Relaxed structures: amorphous In52Sn36Ge12 oxide

A learned potential made each cell by melting and quenching, and DFT then relaxed it at 0 K.

A cell of the glass, with its volume free (Ge4In18O61Sn13), relaxed in r2SCAN+rVV10:
96
Lattice="10.6838 0 0 0 10.6838 0 0 0 10.6838" pbc="T T T"
O 9.227 5.367 0.048
O 0.176 8.511 0.115
O 0.267 3.026 0.151
O 1.406 5.846 0.153
O 1.094 0.469 0.443
O 3.652 1.632 0.464
O 3.888 4.649 0.668
Ge 7.686 5.998 0.684
O 8.169 7.655 1.01
In 9.886 1.398 1.099
Sn 2.995 6.56 1.134
Sn 4.96 2.953 1.165
In 0.13 4.671 1.426
In 2.977 10.541 1.397
O 6.87 5.003 1.844
In 6.811 9.13 1.794
O 2.846 8.425 1.852
In 9.978 8.349 2.036
O 8.745 10.358 1.988
O 6.457 2.04 2.146
O 9.417 3.275 2.4
O 5.12 10.258 2.502
O 10.554 6.448 2.607
O 5.731 7.561 2.714
O 0.597 1.316 2.876
O 2.961 6.05 3.042
O 4.123 2.654 3.075
In 7.534 3.563 3.216
O 1.297 4.091 3.246
O 2.892 10.579 3.511
O 8.348 8.34 3.621
In 4.051 8.51 3.564
O 0.149 9.585 3.66
Sn 5.335 1.095 3.808
Sn 10.614 2.834 4.043
In 3.302 4.23 4.1
Sn 8.905 10.218 4.122
Ge 1.314 0.201 4.205
In 0.998 6.148 4.295
In 6.945 6.888 4.315
O 8.999 1.585 4.502
O 6.411 2.528 4.768
O 7.504 4.952 4.793
O 6.944 10.524 4.755
O 4.864 5.447 4.998
O 2.769 7.721 5.042
O 10.222 4.461 5.211
O 1.016 1.708 5.334
O 5.362 8.088 5.392
O 4.618 0.431 5.621
O 0.403 7.634 5.673
O 2.256 5.255 5.791
O 1.68 10.2 5.929
In 6.034 4.093 6.121
O 9.558 10.044 6.088
In 7.682 1.451 6.182
O 3.627 3.168 6.176
O 7.966 7.272 6.314
Sn 4.036 6.653 6.386
Ge 1.85 8.535 6.414
Sn 5.809 9.682 6.538
Sn 9.655 8.19 6.945
In 0.166 0.913 7.121
Sn 9.884 4.346 7.142
Ge 2.527 4.145 7.267
In 3.967 1.487 7.44
O 9.225 2.384 7.355
O 3.347 8.245 7.442
O 6.23 2.456 7.463
O 7.377 10.511 7.466
O 5.575 5.578 7.597
O 0.949 3.539 7.778
O 10.292 6.188 7.787
O 8.046 4.669 7.967
O 5.933 8.139 8.003
O 0.813 8.572 7.985
O 3.149 5.625 8.084
Sn 7.305 6.637 8.134
O 4.779 10.457 8.158
O 1.906 0.871 8.387
O 3.426 3.234 8.74
O 8.706 8.048 8.801
O 10.023 10.624 8.846
In 7.57 2.846 9.076
Sn 4.626 8.839 9.369
In 8.014 10.133 9.415
Sn 4.652 5.067 9.468
Sn 1.07 9.885 9.567
In 10.537 6.776 9.736
In 1.964 2.303 10.01
O 6.608 6.1 9.956
O 5.869 3.505 10.109
O 4.166 7 10.199
O 2.979 9.564 10.151
O 8.234 1.386 10.348
O 6.254 9.495 10.465

A cell of the glass, with its volume free (Ge5In20O66Sn13), relaxed in r2SCAN+rVV10:
104
Lattice="11.0255 0 0 0 11.0255 0 0 0 11.0255" pbc="T T T"
Sn 10.137 9.99 0.138
Ge 2.705 2.705 0.327
O 3.535 8.436 0.25
O 4.155 3.722 0.436
O 6.913 4.643 0.507
O 3.539 1.062 0.568
Sn 9.005 4.427 0.713
Sn 0.878 5.845 0.679
O 5.887 7.368 0.706
O 8.825 0.401 0.814
O 11.008 7.632 1.015
O 8.535 8.932 1.11
O 8.556 6.316 1.162
O 5.713 10.056 1.155
In 1.727 8.741 1.404
Ge 4.711 8.653 1.641
O 1.848 2.486 1.892
O 10.772 4.671 1.879
O 2.263 6.603 1.895
O 9.036 2.878 1.998
O 0.083 10.121 2.051
In 7.516 10.41 2.251
In 6.355 5.894 2.37
In 2.754 0.639 2.513
In 9.474 7.675 2.533
O 3.278 9.65 2.476
In 0.009 2.764 2.933
O 4.726 7.446 2.995
O 6.536 1.036 3.195
O 4.63 4.879 3.43
Sn 7.862 2.405 3.526
O 7.469 4.374 3.572
Sn 3.143 6.213 3.603
O 9.567 1.16 3.71
O 7.693 7.015 3.7
O 9.03 9.532 3.714
Ge 10.511 10.66 3.688
O 1.028 0.881 3.771
O 4.068 1.478 3.934
O 6.253 9.597 3.861
O 10.553 6.646 4.03
O 2.13 4.61 4.481
In 8.945 5.441 4.618
Sn 5.226 0.018 4.73
In 3.862 3.367 4.669
O 2.287 7.548 4.806
O 10.542 3.546 4.96
O 0.344 9.729 4.963
In 7.549 8.541 5.199
O 3.428 10.275 5.311
O 7.708 2.238 5.527
In 0.267 7.731 5.639
In 1.569 0.322 5.762
In 3.753 8.321 6.026
O 2.292 2.434 6.056
Sn 1.1 4.132 6.191
O 8.944 7.153 6.254
O 5.693 8.791 6.333
O 10.506 0.779 6.476
Sn 9.426 2.458 6.533
O 4.911 3.615 6.479
O 8.688 4.534 6.543
O 3.786 6.012 6.524
O 5.658 0.495 6.647
O 6.465 6.189 6.673
O 8.061 9.834 6.856
O 0.773 6.041 6.976
In 6.373 2.329 7.317
Ge 8.08 5.99 7.344
Ge 5.194 5.194 7.376
O 0.279 8.667 7.591
O 2.138 0.234 7.744
O 10.87 3.324 7.65
In 9.879 10.218 7.743
Sn 6.31 9.879 7.916
O 8.249 2.01 8.137
In 2.99 2.092 8.081
O 2.156 4.143 8.113
O 3.135 8.082 8.075
Sn 2.514 6.133 8.206
O 6.427 4.262 8.476
In 10.592 7.127 8.945
O 4.833 2.123 9.011
O 4.403 5.719 9.031
O 8.604 6.263 8.958
O 6.564 8.117 8.981
In 2.326 9.757 9.08
O 4.521 10.024 9.153
O 10.079 0.281 9.512
O 7.059 10.903 9.458
Sn 0.354 3.507 9.561
O 9.478 8.713 9.695
O 1.501 6.8 9.814
In 4.737 7.736 9.78
O 1.762 2.034 9.882
Sn 8.413 1.311 10.064
Sn 5.704 3.662 10.288
O 10.482 5.28 10.26
O 9.624 2.934 10.433
In 5.265 0.403 10.59
In 7.804 7.628 10.619
O 1.106 9.807 10.696
O 6.702 2.026 10.911
O 1.733 4.239 10.891

A cell of the glass, with its volume free (Ge4In18O61Sn13), relaxed in r2SCAN+rVV10:
96
Lattice="10.879 0 0 0 10.879 0 0 0 10.879" pbc="T T T"
O 1.617 2.836 0.403
O 1.414 8.961 0.36
O 3.919 9.05 0.412
Sn 8.783 8.159 0.549
O 4.852 1.382 0.613
In 4.616 4.622 0.64
O 2.158 5.73 0.6
O 7.812 0.981 0.741
Sn 2.92 1.573 1.086
O 4.815 6.607 1.092
O 6.867 4.293 1.153
Ge 0.512 10.253 1.163
O 9.986 2.806 1.409
In 2.888 7.481 1.449
In 6.189 10.824 1.448
O 7.144 8.834 1.537
In 0.753 4.518 1.626
Sn 8.058 2.633 1.736
O 3.612 3.349 1.946
O 10.13 9.225 1.949
O 8.877 6.666 1.994
O 1.815 0.167 2.183
Ge 7.623 5.453 2.295
O 0.858 6.437 2.961
O 8.499 4.144 3.092
O 5.322 9.985 3.107
O 7.065 1.67 3.269
O 6.508 6.302 3.327
O 2.807 8.248 3.416
O 0.955 3.599 3.451
In 10.086 7.638 3.547
In 6.586 8.42 3.55
In 3.349 10.215 3.666
In 3.014 3.44 3.953
O 3.516 1.374 4.068
O 3.532 5.539 4.068
O 5.599 3.871 4.156
In 10.064 3.958 4.504
O 8.469 8.804 4.47
Sn 2.048 6.741 4.644
Ge 6.612 2.545 4.751
O 9.415 5.971 4.849
Sn 5.342 5.684 4.946
O 0.516 7.959 5.324
O 5.832 7.588 5.382
O 8.109 3.113 5.526
O 1.039 5.309 5.798
O 3.883 10.065 5.758
O 5.584 1.912 6.044
O 2.711 3.077 6.034
O 1.632 0.248 6.069
Sn 3.539 1.187 6.133
O 10.61 2.693 6.106
O 3.091 7.435 6.42
Sn 8.329 9.152 6.426
Sn 10.291 6.403 6.58
In 1.836 9.116 6.701
O 4.871 5.058 6.762
In 5.024 8.758 6.955
O 10.148 9.63 7.005
O 6.739 9.912 7.14
In 10.869 0.773 7.151
Sn 1.184 3.746 7.182
O 8.571 7.326 7.327
O 8.803 0.997 7.484
Sn 8.811 3.05 7.513
O 10.088 4.677 7.658
In 5.372 3.278 7.91
O 7.277 4.276 7.88
O 0.491 7.183 8.031
O 3.808 1.739 8.052
In 3.757 6.121 8.24
O 0.702 2.25 8.505
O 2.069 4.903 8.537
O 5.506 7.35 8.524
In 7.247 6.161 8.584
O 3.966 9.717 8.561
O 1.375 9.803 8.625
O 6.269 1.716 8.993
In 10.476 8.862 8.999
Sn 4.705 0.558 9.478
In 7.933 0.558 9.494
O 8.938 2.548 9.538
O 4.831 4.652 9.481
O 2.638 7.475 9.517
Sn 0.989 6.119 9.8
Ge 2.685 9.352 9.897
O 8.776 9.528 9.896
O 6.146 10.171 10.217
O 2.812 0.339 10.312
Sn 10.742 2.501 10.389
O 10.735 4.629 10.539
O 7.448 6.944 10.462
O 10.346 7.351 10.456
In 5.652 8.078 10.628
O 10.761 0.441 10.83

A cell of the glass, with its volume free (Ge4In20O64Sn13), relaxed in r2SCAN+rVV10:
101
Lattice="10.9527 0 0 0 10.9527 0 0 0 10.9527" pbc="T T T"
O 5.93 4.209 0.173
Sn 3.398 8.714 0.393
O 5.187 9.556 0.403
Sn 9.913 0.783 0.511
O 9.036 2.639 0.614
In 7.34 8.92 0.58
O 5.979 1.036 0.689
O 8.409 5.488 0.67
O 0.649 10.651 0.66
In 6.974 2.674 1.273
O 2.091 7.444 1.251
O 8.59 10.519 1.403
In 4.098 0.982 1.605
Sn 4.391 4.78 1.633
O 5.177 6.548 1.913
O 10.498 6.6 1.886
O 3.034 10.063 1.896
In 9.598 4.354 1.969
O 4.938 2.889 2.32
O 2.287 1.621 2.496
Ge 0.893 7.504 2.529
O 7.578 8.148 2.465
Sn 1.255 10.855 2.607
O 10.421 1.052 2.671
O 2.83 4.96 2.774
O 0.177 9.117 2.833
O 8.097 2.807 3.071
In 8.953 9.488 3.217
O 0.041 3.828 3.303
O 4.841 0.345 3.614
In 1.979 3.357 3.642
In 5.981 7.418 3.569
O 8.783 5.394 3.745
Ge 9.358 1.518 4.068
O 1.181 6.846 4.135
O 4.053 8.342 4.089
O 8.126 0.251 4.19
O 5.713 4.261 4.449
Ge 3.803 10.087 4.41
In 4.799 2.393 4.511
O 2.044 10.304 4.481
Sn 7.678 4.078 4.743
In 10.665 5.401 4.691
O 6.848 8.967 4.982
O 9.594 8.793 5.105
O 10.685 0.709 5.224
O 9.248 2.802 5.304
O 6.742 6.41 5.294
O 2.946 2.642 5.363
In 2.902 7.148 5.427
Sn 6.616 10.801 5.631
O 6.361 1.788 5.742
O 3.403 5.233 5.742
O 0.92 4.109 5.822
Sn 8.17 7.641 5.963
O 4.478 10.4 6.03
In 0.303 9.798 6.061
O 9.677 6.3 6.299
In 0.144 2.245 6.545
In 5.395 5.111 6.513
O 7.313 4.162 6.701
O 1.572 8.186 6.661
Ge 2.492 4.044 6.871
O 4.255 7.619 7.107
O 7.894 0.112 7.192
In 7.586 2.314 7.634
In 3.132 9.476 7.629
O 1.505 10.865 7.578
O 4.105 3.806 7.692
O 7.437 8.204 7.743
In 0.101 6.778 7.756
O 10.267 8.87 7.849
O 1.683 2.714 7.897
O 9.697 2.508 8.007
O 1.732 5.415 8.007
O 5.875 5.692 8.495
O 4.972 9.667 8.613
Sn 8.575 9.724 8.559
Sn 5.442 7.665 8.739
O 5.88 1.749 8.762
O 9.328 5.723 9.084
In 1.777 1.14 9.315
O 7.866 3.52 9.473
O 9.903 10.936 9.535
In 4.611 3.213 9.591
Sn 9.924 3.519 9.709
O 0.703 7.251 9.782
O 2.415 9.67 9.787
Sn 5.497 0.146 9.897
Sn 7.279 5.38 9.917
In 0.337 9.355 9.885
O 7.302 10.273 9.919
In 2.192 5.764 10.037
O 3.81 7.228 10.026
O 3.669 1.289 10.287
O 6.741 7.323 10.269
O 0.289 2.079 10.416
O 9.348 8.437 10.533
O 3.321 4.298 10.879
O 0.105 4.77 10.881
Sn 9.992 6.574 10.851

A cell of the glass, with its volume free (Ge5In18O63Sn13), relaxed in r2SCAN+rVV10:
99
Lattice="10.7827 0 0 0 10.7827 0 0 0 10.7827" pbc="T T T"
O 1.948 0.335 0.152
O 8.388 2.415 0.232
O 1.092 7.224 0.249
O 3.678 5.731 0.292
O 5.864 1.993 0.689
In 1.335 9.241 0.704
O 7.136 10.522 0.651
In 4.838 3.881 0.841
In 4.962 0.059 1.146
O 6.298 5.665 1.138
Sn 2.219 2.018 1.22
O 8.9 7.632 1.211
Ge 7.419 1.369 1.351
In 1.741 5.455 1.416
In 4.741 7.202 1.375
In 9.911 2.985 1.564
O 10.54 4.98 1.617
O 2.868 3.821 2.017
O 4.62 9.086 2.11
O 3.7 1.182 2.414
O 8.911 1.196 2.37
O 0.731 1.96 2.544
O 2.798 6.577 2.832
O 1.53 9.407 2.788
O 8.439 3.944 2.864
O 6.508 1.118 2.986
Sn 6.913 5.262 3.032
O 5.407 3.822 3.054
In 9.153 8.064 3.268
O 5.345 6.59 3.438
O 7.376 9.193 3.537
O 0.105 6.934 3.669
In 0.721 0.345 3.89
Sn 8.106 0.2 3.961
Sn 4.822 1.858 4
In 3.76 4.989 3.961
In 5.391 8.862 4.025
O 9.827 9.967 3.953
In 9.888 5.021 4.109
O 8.206 6.36 4.083
Sn 1.826 7.873 4.072
O 3.408 3.103 4.76
O 5.246 0.028 4.897
O 3.534 8.551 5.024
O 0.88 4.469 5.116
O 2.341 0.615 5.167
O 0.026 1.668 5.577
O 5.932 2.482 5.617
O 2.638 6.263 5.577
O 8.864 4.032 5.711
O 8.031 0.839 5.836
O 5.158 5.251 5.847
O 1.037 8.795 5.755
O 6.019 8.001 5.895
In 1.871 2.621 6.053
Ge 1.201 5.617 6.511
O 10.345 6.413 6.532
Sn 4.324 7.031 6.511
O 8.879 8.794 6.488
Sn 9.273 2.3 6.602
Sn 2.537 9.996 6.557
In 6.08 0.528 6.74
Ge 5.549 3.772 6.748
Ge 7.347 8.237 7.049
O 3.922 0.493 7.327
O 1.938 4.36 7.503
In 8.835 5.259 7.484
Sn 10.639 8.318 7.453
O 7.159 3.838 7.569
O 3.693 8.685 7.58
O 4.179 3.311 7.69
O 7.281 6.659 7.79
O 1.508 6.999 7.906
O 10.286 3.708 7.968
O 6.544 9.517 8.029
O 0.932 9.993 8.014
O 1.709 1.98 8.309
O 8.932 1.538 8.448
O 4.485 6.499 8.495
O 6.087 1.512 8.579
Sn 4.038 1.71 8.898
Ge 0.994 3.563 8.955
O 9.537 7.844 9.127
Sn 4.864 8.968 9.195
Sn 7.424 2.792 9.325
In 0.251 0.7 9.45
Sn 2.638 6.588 9.523
O 8.563 5.101 9.662
In 6.582 5.991 9.734
O 5.928 4.053 9.829
O 1.3 5.023 9.937
O 4.439 10.737 9.944
O 6.233 8.004 10.36
O 3.342 8.306 10.398
O 0.49 2.621 10.549
O 3.402 2.704 10.481
In 8.4 9.097 10.603
In 9.938 6.301 10.726
O 10.236 10.093 10.752

A cell of the glass, with its volume free (Ge4In18O61Sn13), relaxed in r2SCAN+rVV10:
96
Lattice="10.6718 0 0 0 10.6718 0 0 0 10.6718" pbc="T T T"
In 1.046 10.574 0.133
In 1.692 3.043 0.236
Sn 5.437 3.595 0.188
O 3.465 4.077 0.223
O 8.68 9.742 0.154
O 3.03 10.159 0.256
In 7.043 0.356 0.472
O 10.623 1.689 0.622
In 10.514 5.903 0.585
O 4.165 7.732 0.615
O 5.47 1.689 0.817
In 6.19 7.381 1.254
O 8.283 2.598 1.401
O 10.067 7.655 1.521
O 0.516 4.154 1.618
O 2.015 6.329 1.599
Ge 9.233 9.203 1.731
O 5.795 9.621 1.68
In 4.104 0.31 1.837
O 8.536 5.464 2.037
O 6.102 4.062 2.136
O 0.082 10.178 2.065
O 2.544 1.639 2.277
O 8.279 0.104 2.444
Sn 9.79 1.505 2.456
Sn 3.286 7.565 2.533
Ge 7.894 3.928 2.619
O 7.809 8.262 2.57
O 5.09 6.62 2.908
O 2.954 9.413 3.046
O 3.412 4.096 3.08
Sn 1.56 4.955 3.147
O 5.688 0.872 3.648
O 9.26 3.121 3.631
In 9.135 6.886 3.558
Sn 6.68 9.79 3.552
Sn 5.119 4.835 3.874
Sn 3.015 2.31 4.133
O 2.558 6.472 4.143
O 10.66 1.067 4.209
O 0.088 8.215 4.157
In 1.204 10.01 4.165
O 10.649 5.589 4.272
O 7.066 4.127 4.357
O 1.373 3.393 4.561
O 5.422 8.785 4.748
O 2.799 0.564 5.028
O 4.677 3.054 5.049
O 7.982 9.618 5.026
In 6.618 2.001 5.134
O 7.882 6.677 5.21
Sn 0.986 6.97 5.442
Sn 10.335 2.727 5.484
O 4.855 5.511 5.828
O 8.568 1.747 5.962
In 4.168 9.943 5.974
O 2.612 8.222 6.053
O 0.497 9.827 6.209
In 7.797 4.929 6.309
In 6.949 8.178 6.348
In 9.286 10.495 6.365
O 5.747 0.639 6.562
O 9.782 4.326 6.702
O 1.9 5.648 6.764
O 2.928 2.754 7.005
O 6.567 3.258 6.971
Sn 3.753 6.819 7.035
O 0.43 1.691 7.071
Sn 4.595 3.802 7.177
O 10.583 7.238 7.228
O 5.075 8.372 7.358
O 8.19 9.284 7.672
Ge 2.043 1.46 7.764
O 7.028 6.158 7.8
In 1.381 8.877 7.799
O 2.92 10.531 7.75
Sn 0.267 5.39 8.112
Sn 6.312 1.345 8.298
O 4.121 5.346 8.343
O 2.961 7.763 8.754
O 5.014 2.725 8.963
O 7.98 1.325 9.342
In 9.043 8.341 9.256
O 0.152 3.774 9.403
O 9.258 6.103 9.439
O 0.249 9.276 9.439
O 5.85 10.426 9.442
O 1.859 1.512 9.508
Ge 7.27 5.828 9.516
In 4.189 9.277 9.457
O 1.252 6.06 9.725
O 7.438 4.065 9.897
In 9.145 2.843 10.053
In 3.277 6.09 10.245
O 7.308 7.5 10.209
O 5.668 5.633 10.531
